Relaxed surfaces of YNi7O12 (Im-3)

Miller indices refer to the conventional cell with roughly a = 7.2 Å. A slab's termination, or an adsorbate's site, needn't be the most stable one. Unless it was free, the lattice is the bulk crystal's, which may come from another functional.

A (110) slab (28 Ni, 48 O and 4 Y atoms, net moment 13.3 μB), relaxed in RPBE with the first 54 atoms held:
80
Lattice="6.2964 0 0 -2.0988 11.8726 0 0 0 25.582" pbc="T T F"
O 0.559 10.895 6.528
O 2.3 8.621 6.64
O 3.499 2.385 6.846
O -0.801 8.478 7.033
O 0.471 0.418 7.055
O 2.584 6.182 7.199
Ni 2.319 0.877 7.343
Ni 5.177 1.468 7.281
Ni 2.992 4.195 7.322
Ni 1.026 7.426 7.343
Ni 3.972 7.446 7.343
Ni -1.017 10.311 7.342
Ni 2.103 10.303 7.401
O -0.255 6.124 8.016
Ni -0.351 4.301 8.173
O 4.141 0.129 8.256
O 1.448 4.086 8.432
O 3.657 10.078 8.399
O 5.699 2.517 8.86
O 4.176 4.518 8.862
O 1.496 8.208 9.113
O -0.112 10.561 9.13
O 1.886 1.316 9.22
O 3.957 7.287 9.244
Y 0 0 9.965
Ni 3.148 0 9.965
Ni 1.049 2.968 9.965
Ni 4.198 2.968 9.965
Ni -1.049 5.936 9.965
Y 2.099 5.936 9.965
Ni 0 8.904 9.965
Ni 3.148 8.904 9.965
O 0.097 4.521 10.665
O 2.196 10.457 10.665
O 4.294 1.313 10.842
O 2.67 3.611 10.842
O 0.097 7.25 10.842
O -1.528 9.547 10.842
O 0.571 1.922 11.541
O 4.101 5.834 11.541
O 2.67 7.858 11.541
O -0.097 11.77 11.541
O 1.528 5.533 12.417
O 3.627 11.469 12.417
Ni 2.099 1.484 12.536
Ni 5.247 1.484 12.536
Ni 0 4.452 12.536
Ni 3.148 4.452 12.536
Ni 1.049 7.42 12.536
Ni 4.198 7.42 12.536
Ni -1.049 10.389 12.536
Ni 2.099 10.389 12.536
O 4.768 3.372 12.655
O 0.571 9.308 12.655
O 2.177 3.084 13.449
O -0.564 6.955 13.444
O 3.639 1.05 13.455
O 4.248 8.996 13.502
O -0.178 1.648 14.415
O 3.59 5.217 14.411
O 1.918 7.554 14.38
O -0.581 11.189 14.374
O -0.226 4.279 14.517
O 1.926 10.259 14.466
Y 4.034 2.864 14.944
Y -0.146 8.812 14.985
Ni 3.145 0.025 15.07
Ni 1.071 2.92 15.084
Ni 5.223 5.951 15.067
Ni 3.156 8.87 15.137
Ni 1.944 5.81 15.235
Ni 4.074 11.767 15.224
O 2.309 1.614 15.78
O 4.426 7.541 15.786
O 4.639 0.532 15.989
O 2.066 4.146 15.994
O 0.416 6.425 15.987
O 4.252 10.132 15.968
O 2.319 8.758 16.939
O 1.124 9.198 17.077

A (110) slab with H added as an adsorbate (1 H, 28 Ni, 48 O and 4 Y atoms, net moment 11.6 μB), relaxed in RPBE with the first 56 atoms held:
81
Lattice="6.2964 0 0 -2.0988 11.8726 0 0 0 25.582" pbc="T T F"
O 1.118 9.226 5.975
O 2.312 8.79 6.112
O 4.635 0.531 7.06
O 2.061 4.149 7.058
O 0.42 6.424 7.071
O 4.246 10.134 7.092
O 2.297 1.606 7.252
O 4.419 7.542 7.265
Ni 1.945 5.807 7.831
Ni 4.066 11.768 7.838
Ni 3.16 8.871 7.935
Ni 3.135 0.02 7.975
Ni 1.065 2.916 7.965
Ni 5.219 5.948 7.983
Y 4.036 2.857 8.109
Y -0.141 8.811 8.076
O -0.178 1.646 8.65
O -0.226 4.278 8.552
O 1.937 10.262 8.609
O 3.59 5.216 8.653
O 1.929 7.553 8.693
O -0.583 11.186 8.686
O 3.627 1.047 9.551
O 2.196 3.071 9.551
O -0.571 6.983 9.551
O 4.294 9.007 9.551
O 4.768 3.372 10.427
O 0.571 9.308 10.427
Ni 2.099 1.484 10.546
Ni 5.247 1.484 10.546
Ni 0 4.452 10.546
Ni 3.148 4.452 10.546
Ni 1.049 7.42 10.546
Ni 4.198 7.42 10.546
Ni -1.049 10.389 10.546
Ni 2.099 10.389 10.546
O 1.528 5.533 10.665
O 3.627 11.469 10.665
O 0.571 1.922 11.541
O 4.101 5.834 11.541
O 2.67 7.858 11.541
O -0.097 11.77 11.541
O 4.294 1.313 12.24
O 2.67 3.611 12.24
O 0.097 7.25 12.24
O -1.528 9.547 12.24
O 0.097 4.521 12.417
O 2.196 10.457 12.417
Y 0 0 13.117
Ni 3.148 0 13.117
Ni 1.049 2.968 13.117
Ni 4.198 2.968 13.117
Ni -1.049 5.936 13.117
Y 2.099 5.936 13.117
Ni 0 8.904 13.117
Ni 3.148 8.904 13.117
O 3.978 7.271 13.793
O 1.886 1.317 13.893
O 1.507 8.213 14.012
O -0.123 10.565 13.952
O 5.689 2.542 14.231
O 4.156 4.526 14.231
O 4.362 0.105 14.614
O 1.426 4.112 14.663
O 3.681 9.953 14.782
Ni -0.38 4.31 14.928
O -0.275 6.142 15.167
Ni 4.274 7.264 15.685
Ni -0.95 10.337 15.722
Ni 2.107 10.468 15.654
Ni 2.137 1.084 15.798
Ni 5.063 1.478 15.792
Ni 2.951 4.274 15.795
Ni 1.018 7.456 15.839
O 2.646 6.229 15.946
O 0.379 0.475 16.095
O -0.616 8.463 16.151
O 3.42 2.431 16.265
O 0.583 11.124 16.475
O 2.073 8.858 16.715
H 1.544 9.098 17.499

A (110) slab with OH added as an adsorbate (1 H, 28 Ni, 49 O and 4 Y atoms, net moment 10.8 μB), relaxed in RPBE with the first 56 atoms held:
82
Lattice="6.2964 0 0 -2.0988 11.8726 0 0 0 25.582" pbc="T T F"
O 1.118 9.226 5.975
O 2.312 8.79 6.112
O 4.635 0.531 7.06
O 2.061 4.149 7.058
O 0.42 6.424 7.071
O 4.246 10.134 7.092
O 2.297 1.606 7.252
O 4.419 7.542 7.265
Ni 1.945 5.807 7.831
Ni 4.066 11.768 7.838
Ni 3.16 8.871 7.935
Ni 3.135 0.02 7.975
Ni 1.065 2.916 7.965
Ni 5.219 5.948 7.983
Y 4.036 2.857 8.109
Y -0.141 8.811 8.076
O -0.178 1.646 8.65
O -0.226 4.278 8.552
O 1.937 10.262 8.609
O 3.59 5.216 8.653
O 1.929 7.553 8.693
O -0.583 11.186 8.686
O 3.627 1.047 9.551
O 2.196 3.071 9.551
O -0.571 6.983 9.551
O 4.294 9.007 9.551
O 4.768 3.372 10.427
O 0.571 9.308 10.427
Ni 2.099 1.484 10.546
Ni 5.247 1.484 10.546
Ni 0 4.452 10.546
Ni 3.148 4.452 10.546
Ni 1.049 7.42 10.546
Ni 4.198 7.42 10.546
Ni -1.049 10.389 10.546
Ni 2.099 10.389 10.546
O 1.528 5.533 10.665
O 3.627 11.469 10.665
O 0.571 1.922 11.541
O 4.101 5.834 11.541
O 2.67 7.858 11.541
O -0.097 11.77 11.541
O 4.294 1.313 12.24
O 2.67 3.611 12.24
O 0.097 7.25 12.24
O -1.528 9.547 12.24
O 0.097 4.521 12.417
O 2.196 10.457 12.417
Y 0 0 13.117
Ni 3.148 0 13.117
Ni 1.049 2.968 13.117
Ni 4.198 2.968 13.117
Ni -1.049 5.936 13.117
Y 2.099 5.936 13.117
Ni 0 8.904 13.117
Ni 3.148 8.904 13.117
O 3.958 7.289 13.846
O 1.881 1.308 13.851
O 1.497 8.207 13.964
O -0.103 10.556 13.966
O 5.699 2.46 14.12
O 4.182 4.512 14.222
O 1.474 4.084 14.629
O 3.637 10.091 14.689
O 4.162 0.185 14.942
Ni -0.319 4.261 15.019
O -0.215 6.115 15.037
Ni 2.275 0.839 15.706
Ni 2.982 4.204 15.742
Ni 1.013 7.439 15.732
Ni 3.951 7.456 15.738
Ni -1.041 10.306 15.733
Ni 2.1 10.324 15.72
Ni 5.122 1.551 15.876
O 2.575 6.19 15.883
O 0.438 0.457 16.04
O -0.82 8.473 16.048
O 3.386 2.38 16.19
O 2.273 8.635 16.447
O 0.523 10.902 16.561
O -0.429 3.104 16.721
H 0.475 2.877 17.01

A (110) slab (28 Ni, 48 O and 4 Y atoms, net moment 13.2 μB), relaxed in RPBE with the first 56 atoms held:
80
Lattice="6.2964 0 0 -2.0988 11.8726 0 0 0 25.582" pbc="T T F"
O 1.118 9.226 5.975
O 2.312 8.79 6.112
O 4.635 0.531 7.06
O 2.061 4.149 7.058
O 0.42 6.424 7.071
O 4.246 10.134 7.092
O 2.297 1.606 7.252
O 4.419 7.542 7.265
Ni 1.945 5.807 7.831
Ni 4.066 11.768 7.838
Ni 3.16 8.871 7.935
Ni 3.135 0.02 7.975
Ni 1.065 2.916 7.965
Ni 5.219 5.948 7.983
Y 4.036 2.857 8.109
Y -0.141 8.811 8.076
O -0.178 1.646 8.65
O -0.226 4.278 8.552
O 1.937 10.262 8.609
O 3.59 5.216 8.653
O 1.929 7.553 8.693
O -0.583 11.186 8.686
O 3.627 1.047 9.551
O 2.196 3.071 9.551
O -0.571 6.983 9.551
O 4.294 9.007 9.551
O 4.768 3.372 10.427
O 0.571 9.308 10.427
Ni 2.099 1.484 10.546
Ni 5.247 1.484 10.546
Ni 0 4.452 10.546
Ni 3.148 4.452 10.546
Ni 1.049 7.42 10.546
Ni 4.198 7.42 10.546
Ni -1.049 10.389 10.546
Ni 2.099 10.389 10.546
O 1.528 5.533 10.665
O 3.627 11.469 10.665
O 0.571 1.922 11.541
O 4.101 5.834 11.541
O 2.67 7.858 11.541
O -0.097 11.77 11.541
O 4.294 1.313 12.24
O 2.67 3.611 12.24
O 0.097 7.25 12.24
O -1.528 9.547 12.24
O 0.097 4.521 12.417
O 2.196 10.457 12.417
Y 0 0 13.117
Ni 3.148 0 13.117
Ni 1.049 2.968 13.117
Ni 4.198 2.968 13.117
Ni -1.049 5.936 13.117
Y 2.099 5.936 13.117
Ni 0 8.904 13.117
Ni 3.148 8.904 13.117
O 3.956 7.288 13.839
O 1.886 1.315 13.864
O 1.496 8.21 13.969
O -0.112 10.561 13.953
O 5.698 2.517 14.225
O 4.175 4.517 14.221
O 1.448 4.086 14.648
O 3.66 10.077 14.68
O 4.149 0.124 14.818
Ni -0.351 4.3 14.908
O -0.253 6.122 15.057
Ni 2.314 0.869 15.735
Ni 1.026 7.424 15.736
Ni 3.972 7.442 15.736
Ni -1.015 10.306 15.737
Ni 2.106 10.3 15.679
Ni 5.174 1.467 15.798
Ni 2.991 4.186 15.758
O 2.584 6.183 15.883
O 0.47 0.418 16.031
O -0.8 8.47 16.047
O 3.49 2.374 16.238
O 2.301 8.619 16.44
O 0.56 10.89 16.551

A (110) slab (28 Ni, 48 O and 4 Y atoms, net moment 10.3 μB), relaxed in RPBE with the first 42 atoms held:
80
Lattice="6.2964 0 0 -2.0988 11.8726 0 0 0 25.582" pbc="T T F"
O 1.12 9.196 6.007
O 2.317 8.759 6.144
O 4.639 0.532 7.093
O 2.065 4.147 7.088
O 0.415 6.425 7.095
O 4.252 10.133 7.114
O 2.309 1.614 7.303
O 4.425 7.541 7.296
Ni 1.943 5.81 7.847
Ni 3.155 8.87 7.945
Ni 4.074 11.768 7.859
Ni 3.145 0.026 8.012
Ni 1.071 2.92 7.999
Ni 5.222 5.951 8.015
Y 4.035 2.865 8.139
Y -0.147 8.812 8.098
O -0.226 4.279 8.565
O 1.926 10.259 8.616
O -0.178 1.648 8.667
O 3.589 5.217 8.671
O 1.917 7.554 8.702
O -0.581 11.189 8.709
O 3.639 1.051 9.626
O 2.177 3.084 9.633
O -0.564 6.954 9.638
O 4.248 8.996 9.58
O 4.768 3.372 10.427
O 0.571 9.308 10.427
Ni 2.099 1.484 10.546
Ni 5.247 1.484 10.546
Ni 0 4.452 10.546
Ni 3.148 4.452 10.546
Ni 1.049 7.42 10.546
Ni 4.198 7.42 10.546
Ni -1.049 10.389 10.546
Ni 2.099 10.389 10.546
O 1.528 5.533 10.665
O 3.627 11.469 10.665
O 0.571 1.922 11.541
O 4.101 5.834 11.541
O 2.67 7.858 11.541
O -0.097 11.77 11.541
O -1.536 9.523 12.249
O 2.769 3.678 12.327
O 0.117 7.256 12.263
O 4.423 1.332 12.393
O 0.101 4.542 12.421
O 2.233 10.494 12.426
Y 2.057 5.979 12.96
Y -2.026 11.77 12.992
Ni 1.135 2.933 13.108
Ni 5.191 6.037 13.147
Ni 0.013 8.916 13.094
Ni 1.059 11.868 13.116
Ni 4.263 2.999 13.208
Ni 3.117 8.911 13.158
O 1.9 1.293 13.856
O 3.897 7.301 13.886
O -0.102 10.554 13.944
O 1.485 8.231 13.983
O 5.77 2.576 14.291
O 4.251 4.56 14.293
O 1.512 4.132 14.629
O 3.636 10.114 14.697
O 4.08 0.145 14.891
Ni -0.275 4.357 14.916
O -0.221 6.177 15.078
Ni 2.313 0.888 15.748
Ni 1.067 7.433 15.744
Ni 2.087 10.319 15.709
Ni 5.184 1.467 15.775
Ni 3.003 4.26 15.773
Ni 3.96 7.464 15.797
Ni -1.04 10.336 15.751
O 0.469 0.44 16.06
O 2.618 6.168 16.054
O -0.84 8.517 16.071
O 3.499 2.428 16.201
O 2.308 8.633 16.461
O 0.533 10.898 16.583

A (110) slab with OH added as an adsorbate (1 H, 28 Ni, 49 O and 4 Y atoms, net moment 10.7 μB), relaxed in RPBE with the first 42 atoms held:
82
Lattice="6.2964 0 0 -2.0988 11.8726 0 0 0 25.582" pbc="T T F"
O 1.12 9.196 6.007
O 2.317 8.759 6.144
O 4.639 0.532 7.093
O 2.065 4.147 7.088
O 0.415 6.425 7.095
O 4.252 10.133 7.114
O 2.309 1.614 7.303
O 4.425 7.541 7.296
Ni 1.943 5.81 7.847
Ni 3.155 8.87 7.945
Ni 4.074 11.768 7.859
Ni 3.145 0.026 8.012
Ni 1.071 2.92 7.999
Ni 5.222 5.951 8.015
Y 4.035 2.865 8.139
Y -0.147 8.812 8.098
O -0.226 4.279 8.565
O 1.926 10.259 8.616
O -0.178 1.648 8.667
O 3.589 5.217 8.671
O 1.917 7.554 8.702
O -0.581 11.189 8.709
O 3.639 1.051 9.626
O 2.177 3.084 9.633
O -0.564 6.954 9.638
O 4.248 8.996 9.58
O 4.768 3.372 10.427
O 0.571 9.308 10.427
Ni 2.099 1.484 10.546
Ni 5.247 1.484 10.546
Ni 0 4.452 10.546
Ni 3.148 4.452 10.546
Ni 1.049 7.42 10.546
Ni 4.198 7.42 10.546
Ni -1.049 10.389 10.546
Ni 2.099 10.389 10.546
O 1.528 5.533 10.665
O 3.627 11.469 10.665
O 0.571 1.922 11.541
O 4.101 5.834 11.541
O 2.67 7.858 11.541
O -0.097 11.77 11.541
O 2.768 3.685 12.323
O 0.104 7.259 12.263
O -1.534 9.552 12.271
O 4.419 1.324 12.361
O 0.125 4.545 12.429
O 2.236 10.497 12.428
Y 2.057 5.995 12.961
Y -2.017 11.802 12.996
Ni 3.17 0.002 13.097
Ni 1.123 2.949 13.094
Ni 0.011 8.92 13.108
Ni 4.265 2.987 13.178
Ni 5.2 6.009 13.172
Ni 3.114 8.922 13.165
O 1.9 1.307 13.846
O 3.908 7.304 13.903
O 1.485 8.219 13.98
O -0.073 10.557 13.974
O 5.772 2.517 14.169
O 4.257 4.535 14.294
O 1.537 4.116 14.604
O 3.594 10.152 14.721
Ni -0.247 4.292 14.997
O 4.091 0.249 15.058
O -0.177 6.144 15.065
Ni 2.3 0.709 15.635
Ni 1.059 7.438 15.741
Ni 3.001 4.254 15.759
Ni 3.93 7.49 15.795
Ni -1.099 10.359 15.77
Ni 2.079 10.354 15.773
Ni 5.138 1.609 15.901
O 2.608 6.192 16.048
O 0.489 0.467 16.059
O -0.885 8.536 16.068
O 3.416 2.448 16.193
O 2.259 8.664 16.474
O 0.48 10.949 16.642
O -0.369 3.144 16.73
H 0.532 2.89 17.004

A (110) slab with OH added as an adsorbate (1 H, 28 Ni, 49 O and 4 Y atoms, net moment 10.3 μB), relaxed in RPBE with the first 42 atoms held:
82
Lattice="6.2964 0 0 -2.0988 11.8726 0 0 0 25.582" pbc="T T F"
O 0.561 10.897 6.531
O 2.299 8.624 6.64
O 3.498 2.384 6.846
O -0.797 8.476 7.033
O 0.47 0.419 7.052
O 2.584 6.184 7.196
Ni 2.318 0.879 7.342
Ni 5.176 1.469 7.281
Ni 2.991 4.196 7.322
Ni 1.024 7.428 7.342
Ni 3.973 7.445 7.342
Ni -1.014 10.31 7.343
Ni 2.106 10.304 7.404
O -0.256 6.124 8.016
Ni -0.352 4.301 8.173
O 4.147 0.128 8.262
O 1.448 4.086 8.432
O 3.66 10.077 8.4
O 5.699 2.517 8.859
O 4.175 4.518 8.861
O 1.496 8.21 9.112
O -0.111 10.562 9.13
O 1.886 1.316 9.219
O 3.957 7.287 9.243
Y 0 0 9.965
Ni 3.148 0 9.965
Ni 1.049 2.968 9.965
Ni 4.198 2.968 9.965
Ni -1.049 5.936 9.965
Y 2.099 5.936 9.965
Ni 0 8.904 9.965
Ni 3.148 8.904 9.965
O 0.097 4.521 10.665
O 2.196 10.457 10.665
O 4.294 1.313 10.842
O 2.67 3.611 10.842
O 0.097 7.25 10.842
O -1.528 9.547 10.842
O 0.571 1.922 11.541
O 4.101 5.834 11.541
O 2.67 7.858 11.541
O -0.097 11.77 11.541
O 1.573 5.543 12.319
O 3.634 11.483 12.414
Ni 2.139 1.47 12.452
Ni 3.177 4.443 12.537
Ni 0.053 4.481 12.523
Ni 4.162 7.417 12.515
Ni 5.266 1.504 12.581
Ni 1.048 7.413 12.563
Ni -1.068 10.408 12.576
Ni 2.07 10.397 12.587
O 0.53 9.307 12.688
O 4.814 3.392 12.791
O 3.631 0.886 13.361
O 2.275 3.022 13.451
O -0.652 6.954 13.532
O 4.167 9.004 13.485
O 3.527 5.186 14.306
O -0.218 1.678 14.438
O 0.159 4.519 14.356
O 1.869 7.539 14.368
O -0.617 11.183 14.408
O 1.877 10.24 14.505
Ni 1.077 2.899 15.019
Y -0.203 8.765 15.017
Ni 3.112 0.036 15.066
Ni 5.177 5.891 15.084
Ni 3.107 8.847 15.14
Y 3.991 2.942 15.162
Ni 1.858 5.778 15.165
Ni 4.039 11.77 15.245
O 2.273 1.601 15.776
O 4.332 7.507 15.804
O 4.603 0.538 15.995
O 1.997 4.118 16.01
O 0.375 6.48 16.016
O 4.199 10.116 15.97
O 4.811 4.637 16.51
O 2.267 8.767 16.974
H -0.734 4.771 17.114
O 1.068 9.187 17.111

A (110) slab (28 Ni, 48 O and 4 Y atoms, net moment 13.4 μB), relaxed in RPBE with the first 42 atoms held:
80
Lattice="6.2964 0 0 -2.0988 11.8726 0 0 0 25.582" pbc="T T F"
O 0.561 10.897 6.531
O 2.299 8.624 6.64
O 3.498 2.384 6.846
O -0.797 8.476 7.033
O 0.47 0.419 7.052
O 2.584 6.184 7.196
Ni 2.318 0.879 7.342
Ni 5.176 1.469 7.281
Ni 2.991 4.196 7.322
Ni 1.024 7.428 7.342
Ni 3.973 7.445 7.342
Ni -1.014 10.31 7.343
Ni 2.106 10.304 7.404
O -0.256 6.124 8.016
Ni -0.352 4.301 8.173
O 4.147 0.128 8.262
O 1.448 4.086 8.432
O 3.66 10.077 8.4
O 5.699 2.517 8.859
O 4.175 4.518 8.861
O 1.496 8.21 9.112
O -0.111 10.562 9.13
O 1.886 1.316 9.219
O 3.957 7.287 9.243
Y 0 0 9.965
Ni 3.148 0 9.965
Ni 1.049 2.968 9.965
Ni 4.198 2.968 9.965
Ni -1.049 5.936 9.965
Y 2.099 5.936 9.965
Ni 0 8.904 9.965
Ni 3.148 8.904 9.965
O 0.097 4.521 10.665
O 2.196 10.457 10.665
O 4.294 1.313 10.842
O 2.67 3.611 10.842
O 0.097 7.25 10.842
O -1.528 9.547 10.842
O 0.571 1.922 11.541
O 4.101 5.834 11.541
O 2.67 7.858 11.541
O -0.097 11.77 11.541
O 1.521 5.533 12.409
O 3.627 11.467 12.41
Ni 2.112 1.494 12.458
Ni 5.266 1.473 12.547
Ni 3.141 4.475 12.545
Ni 1.058 7.415 12.544
Ni 4.2 7.429 12.475
O 4.746 3.361 12.643
Ni -0.024 4.437 12.573
Ni -1.059 10.407 12.564
Ni 2.087 10.365 12.565
O 0.553 9.294 12.668
O 3.631 1.039 13.429
O 2.162 3.081 13.422
O -0.576 6.946 13.423
O 4.224 8.991 13.485
O -0.19 1.636 14.412
O 3.573 5.212 14.407
O 1.899 7.546 14.385
O -0.594 11.173 14.387
O -0.253 4.262 14.525
O 1.906 10.245 14.48
Y 4.017 2.853 14.927
Y -0.163 8.798 14.981
Ni 3.131 0.024 15.057
Ni 1.061 2.906 15.068
Ni 5.206 5.946 15.056
Ni 3.142 8.856 15.133
Ni 1.927 5.801 15.234
Ni 4.059 11.759 15.231
O 2.295 1.605 15.764
O 4.411 7.531 15.777
O 4.622 0.53 15.981
O 2.052 4.134 15.981
O 0.398 6.415 15.981
O 4.231 10.122 15.968
O 2.307 8.738 16.94
O 1.108 9.166 17.079

A (110) slab with O2H added as an adsorbate (1 H, 28 Ni, 50 O and 4 Y atoms, net moment 6.8 μB), relaxed in RPBE with the first 42 atoms held:
83
Lattice="6.2964 0 0 -2.0988 11.8726 0 0 0 25.582" pbc="T T F"
O 1.12 9.196 6.007
O 2.317 8.759 6.144
O 4.639 0.532 7.093
O 2.065 4.147 7.088
O 0.415 6.425 7.095
O 4.252 10.133 7.114
O 2.309 1.614 7.303
O 4.425 7.541 7.296
Ni 1.943 5.81 7.847
Ni 3.155 8.87 7.945
Ni 4.074 11.768 7.859
Ni 3.145 0.026 8.012
Ni 1.071 2.92 7.999
Ni 5.222 5.951 8.015
Y 4.035 2.865 8.139
Y -0.147 8.812 8.098
O -0.226 4.279 8.565
O 1.926 10.259 8.616
O -0.178 1.648 8.667
O 3.589 5.217 8.671
O 1.917 7.554 8.702
O -0.581 11.189 8.709
O 3.639 1.051 9.626
O 2.177 3.084 9.633
O -0.564 6.954 9.638
O 4.248 8.996 9.58
O 4.768 3.372 10.427
O 0.571 9.308 10.427
Ni 2.099 1.484 10.546
Ni 5.247 1.484 10.546
Ni 0 4.452 10.546
Ni 3.148 4.452 10.546
Ni 1.049 7.42 10.546
Ni 4.198 7.42 10.546
Ni -1.049 10.389 10.546
Ni 2.099 10.389 10.546
O 1.528 5.533 10.665
O 3.627 11.469 10.665
O 0.571 1.922 11.541
O 4.101 5.834 11.541
O 2.67 7.858 11.541
O -0.097 11.77 11.541
O 2.76 3.683 12.32
O 0.11 7.259 12.266
O -1.531 9.548 12.268
O 4.422 1.329 12.366
O 0.118 4.546 12.426
O 2.238 10.498 12.43
Y 2.063 5.991 12.975
Y -2.016 11.793 12.987
Ni 3.17 0.006 13.092
Ni 1.114 2.955 13.095
Ni 0.015 8.922 13.108
Ni 4.248 2.989 13.188
Ni 5.193 6.012 13.17
Ni 3.115 8.922 13.166
O 1.898 1.311 13.846
O 3.906 7.313 13.896
O 1.485 8.224 13.986
O -0.075 10.565 13.971
O 5.762 2.543 14.191
O 4.214 4.538 14.308
O 1.508 4.136 14.586
O 3.622 10.152 14.73
O 4.125 0.24 15.043
Ni -0.288 4.316 14.965
O -0.225 6.166 15.091
Ni 2.331 0.7 15.622
Ni 2.942 4.221 15.788
Ni 1.04 7.443 15.757
Ni 3.935 7.48 15.794
Ni -1.068 10.353 15.781
Ni 2.107 10.351 15.775
Ni 5.163 1.603 15.9
O 2.58 6.205 16.023
O 0.522 0.508 16.114
O -0.862 8.527 16.076
O 3.448 2.419 16.192
O 2.277 8.659 16.473
O 0.512 10.946 16.641
O -0.427 3.222 16.758
H 1.069 2.187 17.345
O 0.818 3.132 17.485

A (110) slab with O2H added as an adsorbate (1 H, 28 Ni, 50 O and 4 Y atoms, net moment 8.6 μB), relaxed in RPBE with the first 42 atoms held:
83
Lattice="6.2964 0 0 -2.0988 11.8726 0 0 0 25.582" pbc="T T F"
O 1.12 9.196 6.007
O 2.317 8.759 6.144
O 4.639 0.532 7.093
O 2.065 4.147 7.088
O 0.415 6.425 7.095
O 4.252 10.133 7.114
O 2.309 1.614 7.303
O 4.425 7.541 7.296
Ni 1.943 5.81 7.847
Ni 3.155 8.87 7.945
Ni 4.074 11.768 7.859
Ni 3.145 0.026 8.012
Ni 1.071 2.92 7.999
Ni 5.222 5.951 8.015
Y 4.035 2.865 8.139
Y -0.147 8.812 8.098
O -0.226 4.279 8.565
O 1.926 10.259 8.616
O -0.178 1.648 8.667
O 3.589 5.217 8.671
O 1.917 7.554 8.702
O -0.581 11.189 8.709
O 3.639 1.051 9.626
O 2.177 3.084 9.633
O -0.564 6.954 9.638
O 4.248 8.996 9.58
O 4.768 3.372 10.427
O 0.571 9.308 10.427
Ni 2.099 1.484 10.546
Ni 5.247 1.484 10.546
Ni 0 4.452 10.546
Ni 3.148 4.452 10.546
Ni 1.049 7.42 10.546
Ni 4.198 7.42 10.546
Ni -1.049 10.389 10.546
Ni 2.099 10.389 10.546
O 1.528 5.533 10.665
O 3.627 11.469 10.665
O 0.571 1.922 11.541
O 4.101 5.834 11.541
O 2.67 7.858 11.541
O -0.097 11.77 11.541
O 0.108 7.277 12.229
O -1.548 9.523 12.238
O 2.786 3.686 12.325
O 4.413 1.332 12.384
O 0.113 4.528 12.446
O 2.232 10.496 12.418
Y -2.045 11.771 12.993
Ni 1.175 2.899 13.105
Y 1.99 5.99 13.063
Ni 5.181 6.035 13.114
Ni 0.004 8.933 13.067
Ni 3.111 8.917 13.147
Ni 1.047 11.858 13.105
Ni 4.271 3.002 13.205
O 1.887 1.257 13.84
O 3.888 7.291 13.907
O -0.124 10.549 13.939
O 1.482 8.3 13.961
O 5.764 2.517 14.29
O 4.293 4.574 14.268
O 1.629 4.029 14.66
O 0.08 6.142 14.689
O 3.609 10.093 14.702
O 4.057 0.128 14.87
Ni -0.192 4.316 14.853
Ni 2.271 0.861 15.723
Ni 0.954 7.497 15.72
Ni -1.065 10.312 15.745
Ni 2.043 10.322 15.706
Ni 5.138 1.432 15.781
Ni 3.854 7.487 15.79
Ni 3.044 4.252 15.869
O 2.476 6.262 15.996
O -0.855 8.455 16.049
O 0.433 0.403 16.058
O 3.438 2.353 16.171
O 2.203 8.674 16.49
O 0.495 10.897 16.585
O 5.566 4.077 16.941
O 4.297 4.794 17.149
H -0.143 4.604 17.524

A (110) slab with O2H added as an adsorbate (1 H, 28 Ni, 50 O and 4 Y atoms, net moment 10.5 μB), relaxed in RPBE with the first 42 atoms held:
83
Lattice="6.2964 0 0 -2.0988 11.8726 0 0 0 25.582" pbc="T T F"
O 1.12 9.196 6.007
O 2.317 8.759 6.144
O 4.639 0.532 7.093
O 2.065 4.147 7.088
O 0.415 6.425 7.095
O 4.252 10.133 7.114
O 2.309 1.614 7.303
O 4.425 7.541 7.296
Ni 1.943 5.81 7.847
Ni 3.155 8.87 7.945
Ni 4.074 11.768 7.859
Ni 3.145 0.026 8.012
Ni 1.071 2.92 7.999
Ni 5.222 5.951 8.015
Y 4.035 2.865 8.139
Y -0.147 8.812 8.098
O -0.226 4.279 8.565
O 1.926 10.259 8.616
O -0.178 1.648 8.667
O 3.589 5.217 8.671
O 1.917 7.554 8.702
O -0.581 11.189 8.709
O 3.639 1.051 9.626
O 2.177 3.084 9.633
O -0.564 6.954 9.638
O 4.248 8.996 9.58
O 4.768 3.372 10.427
O 0.571 9.308 10.427
Ni 2.099 1.484 10.546
Ni 5.247 1.484 10.546
Ni 0 4.452 10.546
Ni 3.148 4.452 10.546
Ni 1.049 7.42 10.546
Ni 4.198 7.42 10.546
Ni -1.049 10.389 10.546
Ni 2.099 10.389 10.546
O 1.528 5.533 10.665
O 3.627 11.469 10.665
O 0.571 1.922 11.541
O 4.101 5.834 11.541
O 2.67 7.858 11.541
O -0.097 11.77 11.541
O 2.764 3.681 12.32
O 0.106 7.257 12.262
O -1.532 9.542 12.259
O 4.418 1.327 12.363
O 0.105 4.548 12.424
O 2.236 10.497 12.427
Y 2.05 5.989 12.965
Y -2.021 11.792 13.015
Ni 3.169 0.008 13.107
Ni 1.123 2.943 13.085
Ni 0.017 8.921 13.094
Ni 4.257 2.985 13.183
Ni 5.193 6.013 13.165
Ni 3.119 8.914 13.156
O 1.922 1.303 13.851
O 3.902 7.296 13.89
O 1.486 8.226 13.975
O -0.076 10.56 13.953
O 5.775 2.526 14.183
O 4.238 4.526 14.305
O 1.517 4.126 14.583
O 3.631 10.117 14.698
O 4.144 0.21 14.984
Ni -0.274 4.293 14.968
O -0.212 6.144 15.063
Ni 2.294 0.869 15.748
Ni 1.037 7.44 15.745
Ni -1.049 10.328 15.736
Ni 2.098 10.344 15.734
Ni 2.961 4.272 15.758
Ni 3.937 7.472 15.788
Ni 5.182 1.538 15.864
O 0.47 0.434 16.048
O 2.581 6.199 16.025
O -0.845 8.505 16.06
O 3.462 2.42 16.258
O 2.275 8.652 16.458
O 0.523 10.912 16.573
O -0.239 3.055 16.717
H 4.435 3.142 17.686
O 5.341 3.515 17.874
